Relaxed structures from a DFT study of Ni on Al's site at the antiphase boundary on (110) in NiAl (Pm-3m)

They can include metastable forms and reference structures, such as a clean host or a free molecule. Learned potentials proposed many of the starting structures, and made any amorphous part.

A guest at one site (Al71Ni73), relaxed in r2SCAN:
144
Lattice="0 8.1003 0 -8.5917 0 0 -1.4319 -2.842 24.3886" pbc="T T T"
Al -7.164 0.415 0.956
Al -4.3 0.415 0.956
Al -1.438 0.415 0.956
Ni -8.597 2.439 0.956
Ni -5.732 2.44 0.956
Ni -2.869 2.441 0.96
Al -7.165 4.465 0.956
Al -4.3 4.465 0.955
Al -1.438 4.466 0.955
Ni -8.598 6.49 0.959
Ni -5.732 6.49 0.959
Ni -2.869 6.491 0.958
Ni -8.598 0.407 2.98
Ni -5.731 0.408 2.98
Ni -2.868 0.407 2.986
Al -7.164 2.435 2.982
Al -4.3 2.435 2.984
Al -1.438 2.435 2.985
Ni -8.598 4.458 2.984
Ni -5.731 4.458 2.984
Ni -2.869 4.458 2.987
Al -7.165 6.484 2.985
Al -4.302 6.484 2.985
Al -1.436 6.484 2.985
Al -7.165 0.412 5.009
Al -4.303 0.411 5.017
Al -1.435 0.411 5.017
Ni -8.599 2.437 5.001
Ni -5.73 2.437 5
Ni -2.869 2.436 5.014
Al -7.165 4.462 5.015
Al -4.303 4.461 5.022
Al -1.435 4.461 5.022
Ni -8.596 6.49 5.012
Ni -5.734 6.49 5.012
Ni -2.868 6.485 5.003
Ni -2.87 0.415 7.046
Al -7.164 2.43 7.014
Al -4.305 2.431 7.039
Al -1.433 2.431 7.038
Al -7.165 6.482 7.036
Al -4.3 6.479 7.03
Al -1.438 6.479 7.03
Ni -8.584 0.407 7.053
Ni -5.746 0.407 7.054
Ni -8.584 4.464 7.067
Ni -5.746 4.464 7.067
Ni -2.869 4.457 7.057
Ni -8.58 2.399 9.022
Ni -5.751 2.399 9.023
Ni -8.584 6.448 9.045
Ni -5.747 6.448 9.046
Ni -2.869 6.445 9.047
Al -7.165 0.417 9.135
Al -4.302 0.376 9.066
Al -1.436 0.376 9.066
Ni -2.87 2.405 9.072
Al -7.165 4.386 9.129
Al -4.309 4.426 9.082
Al -1.429 4.427 9.082
Al -4.365 2.41 11.02
Al -1.375 2.41 11.02
Al -4.3 6.446 11.035
Al -1.439 6.447 11.035
Al -7.166 6.455 11.042
Ni -8.637 0.331 11.075
Ni -5.693 0.33 11.076
Ni -2.869 0.392 11.065
Ni -7.165 2.359 11.139
Ni -8.576 4.426 11.111
Ni -5.755 4.426 11.111
Ni -2.869 4.414 11.081
Ni -7.165 -0.364 13.19
Ni -4.296 -0.356 13.196
Ni -1.441 -0.356 13.197
Al -8.542 1.686 13.151
Al -5.787 1.686 13.151
Al -2.868 1.669 13.2
Ni -4.309 3.683 13.19
Ni -1.428 3.684 13.189
Ni -7.163 3.756 13.222
Al -8.606 5.727 13.24
Al -5.722 5.727 13.24
Al -2.869 5.705 13.233
Al -8.597 -0.357 15.193
Al -5.731 -0.358 15.192
Al -2.868 -0.351 15.196
Ni -7.164 1.657 15.205
Ni -4.325 1.669 15.174
Ni -1.411 1.669 15.174
Al -8.595 3.69 15.2
Al -5.733 3.69 15.2
Al -2.868 3.681 15.193
Ni -7.164 5.716 15.222
Ni -4.292 5.715 15.222
Ni -1.444 5.715 15.223
Ni -7.163 -0.393 17.221
Ni -4.298 -0.387 17.221
Ni -1.438 -0.387 17.222
Al -8.598 1.639 17.231
Al -5.731 1.639 17.231
Al -2.869 1.642 17.215
Ni -7.164 3.658 17.227
Ni -4.3 3.657 17.219
Ni -1.436 3.657 17.22
Al -8.598 5.69 17.244
Al -5.73 5.69 17.244
Al -2.869 5.689 17.246
Al -8.597 -0.386 19.256
Al -5.732 -0.386 19.255
Al -2.869 -0.386 19.255
Ni -7.165 1.639 19.26
Ni -4.299 1.638 19.257
Ni -1.439 1.637 19.256
Al -8.597 3.663 19.257
Al -5.731 3.663 19.256
Al -2.869 3.662 19.254
Ni -7.165 5.69 19.269
Ni -4.299 5.688 19.274
Ni -1.438 5.688 19.272
Al -8.596 -2.412 21.291
Al -5.733 -2.413 21.291
Al -2.869 -2.413 21.292
Ni -7.164 -0.385 21.286
Ni -4.301 -0.386 21.286
Ni -1.437 -0.386 21.287
Al -8.597 1.638 21.285
Al -5.733 1.637 21.285
Al -2.868 1.637 21.285
Ni -7.164 3.664 21.287
Ni -4.3 3.663 21.286
Ni -1.437 3.664 21.286
Ni -7.164 -2.419 23.317
Ni -4.301 -2.419 23.316
Ni -1.437 -2.419 23.318
Al -8.596 -0.394 23.315
Al -5.732 -0.394 23.316
Al -2.869 -0.393 23.316
Ni -7.164 1.631 23.313
Ni -4.3 1.631 23.311
Ni -1.437 1.631 23.313
Al -8.597 3.655 23.316
Al -5.733 3.655 23.316
Al -2.869 3.655 23.316

A guest at one site (Al71Ni73), relaxed in r2SCAN:
144
Lattice="0 8.1003 0 -8.5917 0 0 -1.4319 -2.842 24.3886" pbc="T T T"
Al -7.165 0.42 0.957
Al -4.299 0.42 0.959
Al -1.438 0.42 0.959
Ni -8.598 2.444 0.96
Ni -5.731 2.444 0.96
Ni -2.869 2.446 0.964
Al -7.164 4.47 0.956
Al -4.302 4.471 0.957
Al -1.436 4.471 0.956
Ni -8.597 6.495 0.962
Ni -5.732 6.496 0.962
Ni -2.868 6.495 0.966
Ni -8.598 0.419 2.981
Ni -5.731 0.419 2.982
Ni -2.868 0.42 2.995
Al -7.164 2.446 2.984
Al -4.303 2.446 2.987
Al -1.434 2.446 2.987
Ni -8.594 4.47 2.983
Ni -5.735 4.47 2.983
Ni -2.868 4.471 2.977
Al -7.164 6.497 2.987
Al -4.304 6.497 2.989
Al -1.433 6.497 2.989
Al -7.165 0.431 5.011
Al -4.305 0.43 5.025
Al -1.432 0.429 5.026
Ni -8.589 2.459 5.009
Ni -5.74 2.46 5.009
Ni -2.868 2.453 4.997
Al -7.165 4.481 5.016
Al -4.3 4.48 5.011
Al -1.437 4.48 5.011
Ni -8.586 6.506 5.014
Ni -5.742 6.506 5.016
Ni -2.869 6.506 5
Ni -8.597 0.437 7.048
Ni -5.731 0.437 7.046
Al -4.297 2.456 7.021
Al -1.44 2.456 7.021
Ni -8.584 4.487 7.043
Ni -5.745 4.487 7.043
Ni -2.869 4.484 7.041
Al -4.298 6.501 7.022
Al -1.44 6.501 7.022
Ni -2.868 0.433 7.069
Al -7.165 2.422 7.054
Al -7.165 6.545 7.072
Ni -8.602 2.435 9.038
Ni -5.73 2.434 9.038
Ni -2.87 2.411 9.049
Ni -8.616 6.453 9.044
Ni -5.714 6.452 9.045
Ni -2.869 6.486 9.047
Ni -7.164 0.389 9.088
Al -4.353 0.399 9.07
Al -1.386 0.399 9.07
Al -7.165 4.449 9.063
Al -4.303 4.445 9.065
Al -1.435 4.446 9.065
Al -7.166 2.369 10.99
Al -4.302 2.429 11.033
Al -1.438 2.429 11.033
Al -7.165 6.527 10.985
Al -4.296 6.466 11.036
Al -1.442 6.466 11.035
Ni -8.619 0.389 11.089
Ni -5.712 0.389 11.088
Ni -2.87 0.395 11.055
Ni -8.576 4.438 11.067
Ni -5.756 4.438 11.068
Ni -2.869 4.441 11.07
Ni -7.165 -0.376 13.19
Ni -4.306 -0.382 13.188
Ni -1.433 -0.384 13.188
Al -8.6 1.641 13.227
Al -5.73 1.642 13.227
Al -2.868 1.636 13.227
Ni -7.165 3.659 13.183
Ni -4.299 3.674 13.189
Ni -1.438 3.673 13.19
Al -8.585 5.69 13.217
Al -5.744 5.69 13.217
Al -2.869 5.691 13.234
Al -8.597 -0.386 15.2
Al -5.733 -0.386 15.2
Al -2.869 -0.388 15.198
Ni -7.164 1.64 15.212
Ni -4.3 1.638 15.214
Ni -1.437 1.638 15.216
Al -8.595 3.663 15.198
Al -5.733 3.663 15.197
Al -2.869 3.664 15.201
Ni -7.164 5.689 15.216
Ni -4.307 5.688 15.21
Ni -1.43 5.688 15.211
Ni -7.164 -0.413 17.228
Ni -4.3 -0.415 17.229
Ni -1.437 -0.415 17.229
Al -8.597 1.617 17.24
Al -5.732 1.617 17.241
Al -2.869 1.617 17.241
Ni -7.164 3.636 17.229
Ni -4.301 3.636 17.229
Ni -1.435 3.636 17.228
Al -8.597 5.667 17.242
Al -5.733 5.667 17.242
Al -2.869 5.667 17.238
Al -8.596 -0.403 19.261
Al -5.732 -0.403 19.26
Al -2.869 -0.403 19.26
Ni -7.165 1.622 19.267
Ni -4.3 1.623 19.271
Ni -1.437 1.622 19.269
Al -8.596 3.647 19.261
Al -5.732 3.647 19.261
Al -2.869 3.648 19.26
Ni -7.164 5.672 19.27
Ni -4.3 5.673 19.269
Ni -1.438 5.673 19.269
Al -8.597 -2.421 21.293
Al -5.732 -2.421 21.294
Al -2.869 -2.421 21.293
Ni -7.164 -0.394 21.289
Ni -4.3 -0.394 21.289
Ni -1.437 -0.394 21.289
Al -8.596 1.629 21.293
Al -5.734 1.629 21.292
Al -2.868 1.629 21.293
Ni -7.164 3.657 21.289
Ni -4.3 3.656 21.29
Ni -1.438 3.656 21.29
Ni -7.164 -2.421 23.319
Ni -4.3 -2.422 23.32
Ni -1.437 -2.421 23.318
Al -8.597 -0.396 23.318
Al -5.732 -0.397 23.318
Al -2.869 -0.397 23.319
Ni -7.163 1.629 23.318
Ni -4.3 1.629 23.316
Ni -1.438 1.629 23.318
Al -8.596 3.654 23.319
Al -5.732 3.655 23.32
Al -2.869 3.654 23.32

A guest at one site (Al71Ni73), relaxed in r2SCAN:
144
Lattice="0 8.1003 0 -8.5917 0 0 -1.4319 -2.842 24.3886" pbc="T T T"
Al -7.165 0.419 0.96
Al -4.304 0.418 0.962
Al -1.434 0.418 0.962
Ni -8.598 2.443 0.958
Ni -5.732 2.443 0.958
Ni -2.869 2.444 0.97
Al -7.165 4.468 0.959
Al -4.304 4.47 0.961
Al -1.434 4.47 0.961
Ni -8.594 6.493 0.964
Ni -5.736 6.493 0.964
Ni -2.869 6.494 0.958
Ni -8.588 0.417 2.992
Ni -5.742 0.417 2.993
Ni -2.869 0.417 2.979
Al -7.164 2.446 2.983
Al -4.301 2.446 2.99
Al -1.436 2.445 2.99
Ni -8.588 4.471 2.99
Ni -5.742 4.471 2.99
Ni -2.869 4.471 2.979
Al -7.165 6.495 2.991
Al -4.303 6.496 2.985
Al -1.435 6.496 2.986
Al -4.299 0.426 5.011
Al -1.439 0.426 5.01
Ni -8.617 2.456 4.984
Ni -5.712 2.456 4.983
Ni -2.869 2.456 5.022
Al -4.298 4.484 5.008
Al -1.44 4.484 5.008
Ni -8.579 6.507 5.004
Ni -5.75 6.507 5.004
Ni -2.868 6.507 4.999
Al -7.165 0.478 5.056
Al -7.165 4.431 5.057
Ni -8.604 0.429 7.045
Ni -5.725 0.427 7.045
Ni -2.869 0.456 7.041
Ni -7.166 2.463 7.01
Al -4.356 2.458 7.023
Al -1.382 2.459 7.023
Ni -8.615 4.507 7.039
Ni -5.717 4.504 7.04
Ni -2.87 4.476 7.041
Al -7.165 6.507 7.025
Al -4.302 6.509 7.025
Al -1.437 6.511 7.025
Al -7.165 0.437 9.029
Ni -2.87 2.429 9.027
Al -7.165 4.41 9.014
Ni -8.585 6.476 9.047
Ni -5.747 6.476 9.047
Ni -2.87 6.478 9.05
Al -4.299 0.401 9.066
Al -1.439 0.401 9.067
Ni -8.6 2.425 9.056
Ni -5.732 2.424 9.053
Al -4.3 4.455 9.065
Al -1.439 4.456 9.064
Al -7.166 2.425 11.035
Al -4.303 2.425 11.023
Al -1.436 2.424 11.023
Al -7.166 6.475 11.027
Al -4.303 6.474 11.031
Al -1.436 6.475 11.032
Ni -8.587 0.391 11.063
Ni -5.743 0.392 11.063
Ni -2.87 0.392 11.072
Ni -8.586 4.445 11.058
Ni -5.745 4.445 11.058
Ni -2.868 4.441 11.071
Ni -7.164 -0.382 13.194
Ni -4.302 -0.381 13.192
Ni -1.435 -0.381 13.192
Al -8.597 1.636 13.228
Al -5.731 1.636 13.227
Al -2.868 1.64 13.225
Ni -7.164 3.668 13.193
Ni -4.304 3.669 13.188
Ni -1.433 3.669 13.19
Al -8.594 5.687 13.225
Al -5.733 5.687 13.226
Al -2.868 5.688 13.228
Al -8.596 -0.389 15.202
Al -5.732 -0.389 15.202
Al -2.868 -0.39 15.201
Ni -7.164 1.636 15.215
Ni -4.299 1.635 15.216
Ni -1.437 1.635 15.216
Al -8.597 3.66 15.201
Al -5.732 3.66 15.201
Al -2.869 3.661 15.198
Ni -7.164 5.687 15.216
Ni -4.3 5.685 15.216
Ni -1.435 5.686 15.216
Ni -7.163 -0.418 17.232
Ni -4.3 -0.417 17.23
Ni -1.437 -0.417 17.231
Al -8.596 1.614 17.243
Al -5.732 1.614 17.243
Al -2.869 1.615 17.243
Ni -7.164 3.632 17.229
Ni -4.299 3.633 17.23
Ni -1.436 3.633 17.23
Al -8.596 5.664 17.243
Al -5.732 5.664 17.243
Al -2.869 5.664 17.243
Al -8.596 -0.404 19.263
Al -5.732 -0.404 19.264
Al -2.869 -0.404 19.264
Ni -7.164 1.621 19.271
Ni -4.3 1.621 19.271
Ni -1.437 1.621 19.271
Al -8.596 3.646 19.263
Al -5.733 3.646 19.262
Al -2.868 3.646 19.263
Ni -7.164 5.671 19.271
Ni -4.301 5.671 19.272
Ni -1.437 5.671 19.271
Al -8.596 -2.422 21.295
Al -5.732 -2.421 21.295
Al -2.869 -2.422 21.295
Ni -7.165 -0.394 21.292
Ni -4.3 -0.395 21.294
Ni -1.437 -0.395 21.292
Al -8.597 1.629 21.294
Al -5.732 1.628 21.295
Al -2.869 1.628 21.295
Ni -7.164 3.656 21.292
Ni -4.3 3.655 21.292
Ni -1.438 3.655 21.292
Ni -7.164 -2.422 23.321
Ni -4.3 -2.423 23.323
Ni -1.437 -2.422 23.321
Al -8.597 -0.397 23.319
Al -5.731 -0.398 23.321
Al -2.87 -0.397 23.321
Ni -7.163 1.627 23.32
Ni -4.3 1.628 23.323
Ni -1.437 1.627 23.32
Al -8.597 3.653 23.32
Al -5.734 3.653 23.321
Al -2.868 3.653 23.321

A guest at one site (Al71Ni73), relaxed in r2SCAN:
144
Lattice="0 8.1003 0 -8.5917 0 0 -1.4319 -2.842 24.3886" pbc="T T T"
Ni -8.609 2.439 0.942
Ni -5.72 2.439 0.941
Al -4.298 0.411 0.954
Al -1.439 0.411 0.954
Al -7.165 0.46 1.002
Ni -2.868 2.44 0.983
Al -7.165 4.42 1.002
Al -4.299 4.468 0.954
Al -1.439 4.469 0.955
Ni -8.581 6.49 0.959
Ni -5.748 6.49 0.959
Ni -2.869 6.49 0.957
Ni -8.611 0.396 2.978
Ni -5.718 0.394 2.978
Ni -2.869 0.428 2.979
Ni -7.165 2.438 2.98
Al -4.359 2.44 2.978
Al -1.378 2.441 2.978
Ni -2.869 4.449 2.979
Ni -8.609 4.482 2.981
Ni -5.722 4.479 2.981
Al -7.165 6.491 2.98
Al -4.301 6.489 2.979
Al -1.437 6.491 2.979
Al -4.299 0.421 5.006
Al -1.44 0.422 5.007
Al -7.165 0.471 4.957
Ni -2.869 2.449 4.972
Ni -8.612 2.453 5.014
Ni -5.718 2.452 5.012
Al -7.165 4.432 4.963
Al -4.298 4.478 5.007
Al -1.441 4.478 5.007
Ni -8.583 6.502 4.997
Ni -5.747 6.501 4.998
Ni -2.869 6.5 4.999
Ni -8.588 0.434 7.024
Ni -5.742 0.434 7.025
Ni -2.87 0.435 7.038
Al -7.165 2.455 7.023
Al -4.302 2.455 7.012
Al -1.436 2.455 7.012
Ni -8.589 4.488 7.025
Ni -5.743 4.489 7.026
Ni -2.869 4.487 7.04
Al -7.165 6.506 7.014
Al -4.301 6.505 7.02
Al -1.437 6.505 7.021
Ni -8.599 2.432 9.048
Ni -5.731 2.432 9.048
Ni -2.869 2.433 9.038
Ni -8.595 6.482 9.043
Ni -5.736 6.482 9.044
Al -7.165 0.408 9.059
Al -4.304 0.407 9.057
Al -1.434 0.407 9.057
Al -7.165 4.457 9.06
Al -4.304 4.458 9.057
Al -1.434 4.458 9.057
Ni -2.87 6.482 9.05
Al -7.165 2.429 11.033
Al -4.3 2.43 11.033
Al -1.439 2.43 11.033
Al -7.165 6.48 11.034
Al -4.302 6.481 11.033
Al -1.436 6.48 11.033
Ni -8.597 0.398 11.069
Ni -5.732 0.399 11.068
Ni -2.868 0.399 11.065
Ni -8.597 4.447 11.069
Ni -5.732 4.448 11.069
Ni -2.87 4.45 11.065
Ni -7.164 -0.377 13.195
Ni -4.301 -0.377 13.195
Ni -1.437 -0.377 13.196
Al -8.596 1.642 13.231
Al -5.732 1.642 13.231
Al -2.868 1.641 13.23
Ni -7.165 3.673 13.195
Ni -4.299 3.673 13.196
Ni -1.438 3.674 13.195
Al -8.596 5.692 13.231
Al -5.731 5.692 13.231
Al -2.869 5.692 13.231
Al -8.596 -0.386 15.205
Al -5.731 -0.386 15.206
Al -2.869 -0.386 15.206
Ni -7.164 1.64 15.22
Ni -4.299 1.64 15.218
Ni -1.437 1.639 15.219
Al -8.596 3.665 15.205
Al -5.733 3.664 15.205
Al -2.868 3.664 15.206
Ni -7.163 5.691 15.219
Ni -4.3 5.689 15.22
Ni -1.436 5.69 15.219
Ni -7.164 -0.414 17.234
Ni -4.299 -0.415 17.237
Ni -1.437 -0.415 17.234
Al -8.596 1.617 17.247
Al -5.731 1.617 17.248
Al -2.869 1.617 17.248
Ni -7.162 3.636 17.235
Ni -4.3 3.636 17.233
Ni -1.437 3.635 17.235
Al -8.596 5.667 17.247
Al -5.732 5.668 17.248
Al -2.869 5.667 17.248
Al -8.596 -0.404 19.266
Al -5.731 -0.404 19.267
Al -2.869 -0.404 19.267
Ni -7.164 1.621 19.275
Ni -4.301 1.622 19.279
Ni -1.437 1.621 19.275
Al -8.596 3.646 19.266
Al -5.733 3.647 19.267
Al -2.867 3.647 19.267
Ni -7.164 5.672 19.275
Ni -4.3 5.672 19.279
Ni -1.437 5.672 19.275
Al -8.596 -2.422 21.298
Al -5.736 -2.423 21.301
Al -2.866 -2.423 21.301
Ni -7.163 -0.396 21.291
Ni -4.301 -0.396 21.304
Ni -1.439 -0.396 21.291
Al -8.597 1.627 21.298
Al -5.736 1.628 21.301
Al -2.866 1.628 21.301
Ni -7.168 3.655 21.298
Ni -4.3 3.654 21.29
Ni -1.434 3.655 21.297
Ni -7.173 -2.427 23.33
Ni -4.301 -2.426 23.315
Ni -1.427 -2.427 23.329
Al -8.596 -0.4 23.317
Al -5.734 -0.399 23.33
Al -2.867 -0.4 23.33
Ni -7.174 1.628 23.33
Ni -4.3 1.625 23.316
Ni -1.427 1.628 23.33
Al -5.733 3.65 23.322
Al -8.597 3.65 23.328
Al -2.868 3.65 23.322

A guest at one site (Al71Ni73), relaxed in r2SCAN:
144
Lattice="0 8.1003 0 -8.5917 0 0 -1.4319 -2.842 24.3886" pbc="T T T"
Ni -7.164 0.417 0.955
Al -4.357 0.417 0.954
Al -1.38 0.418 0.955
Ni -2.87 2.428 0.955
Ni -8.61 2.459 0.954
Ni -5.72 2.457 0.954
Al -7.164 4.468 0.954
Al -4.301 4.467 0.954
Al -1.436 4.468 0.954
Ni -8.611 6.478 0.955
Ni -5.718 6.476 0.956
Ni -2.868 6.507 0.956
Al -7.165 2.395 2.93
Al -7.164 6.537 2.931
Ni -8.611 0.414 2.995
Ni -5.719 0.414 2.992
Ni -2.869 0.415 2.956
Al -4.299 2.445 2.977
Al -1.439 2.444 2.977
Ni -8.581 4.464 2.977
Ni -5.749 4.464 2.977
Ni -2.869 4.464 2.98
Al -4.298 6.487 2.978
Al -1.439 6.488 2.978
Al -7.165 0.422 5.006
Al -4.303 0.423 4.995
Al -1.436 0.422 4.995
Ni -8.587 2.449 4.985
Ni -5.743 2.45 4.986
Ni -2.869 2.448 4.999
Al -7.165 4.473 4.997
Al -4.302 4.473 5.002
Al -1.436 4.473 5.003
Ni -8.586 6.495 4.986
Ni -5.742 6.495 4.986
Ni -2.869 6.497 4.999
Ni -8.599 0.434 7.037
Ni -5.732 0.434 7.037
Ni -2.869 0.434 7.025
Al -7.165 2.452 7.019
Al -4.304 2.453 7.016
Al -1.434 2.453 7.016
Ni -8.594 4.484 7.03
Ni -5.736 4.484 7.032
Ni -2.87 4.484 7.038
Al -7.165 6.503 7.019
Al -4.304 6.502 7.016
Al -1.434 6.502 7.016
Ni -8.598 2.43 9.046
Ni -5.733 2.43 9.046
Ni -2.87 2.431 9.044
Ni -8.598 6.481 9.046
Ni -5.733 6.481 9.046
Ni -2.869 6.481 9.044
Al -7.165 0.405 9.062
Al -4.301 0.406 9.06
Al -1.438 0.406 9.061
Al -7.165 4.456 9.062
Al -4.302 4.456 9.061
Al -1.436 4.456 9.061
Al -7.165 2.429 11.035
Al -4.301 2.428 11.035
Al -1.438 2.428 11.035
Al -7.165 6.478 11.035
Al -4.301 6.479 11.035
Al -1.438 6.479 11.035
Ni -8.596 0.397 11.071
Ni -5.734 0.397 11.071
Ni -2.87 0.398 11.068
Ni -8.598 4.447 11.07
Ni -5.731 4.448 11.07
Ni -2.869 4.447 11.07
Ni -7.165 -0.378 13.198
Ni -4.299 -0.377 13.197
Ni -1.438 -0.378 13.197
Al -8.596 1.641 13.234
Al -5.733 1.641 13.233
Al -2.868 1.641 13.233
Ni -7.165 3.673 13.196
Ni -4.302 3.673 13.198
Ni -1.437 3.672 13.197
Al -8.597 5.691 13.234
Al -5.732 5.692 13.234
Al -2.869 5.691 13.234
Al -8.597 -0.386 15.207
Al -5.732 -0.386 15.207
Al -2.869 -0.386 15.208
Ni -7.163 1.639 15.222
Ni -4.3 1.639 15.221
Ni -1.437 1.639 15.222
Al -8.596 3.664 15.207
Al -5.732 3.664 15.208
Al -2.869 3.664 15.208
Ni -7.164 5.69 15.222
Ni -4.3 5.689 15.224
Ni -1.437 5.689 15.222
Ni -7.163 -0.415 17.237
Ni -4.3 -0.414 17.24
Ni -1.437 -0.414 17.236
Al -8.596 1.617 17.249
Al -5.734 1.617 17.25
Al -2.867 1.617 17.249
Ni -7.163 3.636 17.237
Ni -4.3 3.635 17.24
Ni -1.437 3.636 17.237
Al -8.596 5.667 17.248
Al -5.731 5.667 17.25
Al -2.87 5.667 17.251
Al -8.596 -0.403 19.268
Al -5.735 -0.402 19.272
Al -2.865 -0.402 19.271
Ni -7.167 1.622 19.278
Ni -4.301 1.623 19.272
Ni -1.434 1.622 19.278
Al -8.596 3.648 19.269
Al -5.735 3.647 19.272
Al -2.866 3.647 19.272
Ni -7.164 5.672 19.273
Ni -4.301 5.673 19.286
Ni -1.438 5.672 19.273
Al -8.596 -2.421 21.295
Al -5.734 -2.42 21.305
Al -2.867 -2.421 21.306
Ni -7.175 -0.391 21.303
Ni -4.3 -0.394 21.291
Ni -1.428 -0.392 21.303
Al -8.597 1.63 21.303
Al -5.734 1.629 21.297
Al -2.867 1.629 21.298
Ni -7.173 3.655 21.304
Ni -4.301 3.655 21.291
Ni -1.427 3.654 21.304
Ni -7.15 -2.422 23.303
Ni -4.3 -2.422 23.341
Ni -1.45 -2.422 23.305
Al -5.73 -0.394 23.316
Al -2.871 -0.393 23.317
Ni -7.18 1.628 23.318
Ni -4.3 1.628 23.315
Ni -1.42 1.629 23.318
Al -5.73 3.649 23.317
Al -2.871 3.649 23.317
Al -8.597 -0.442 23.363
Al -8.596 3.699 23.365
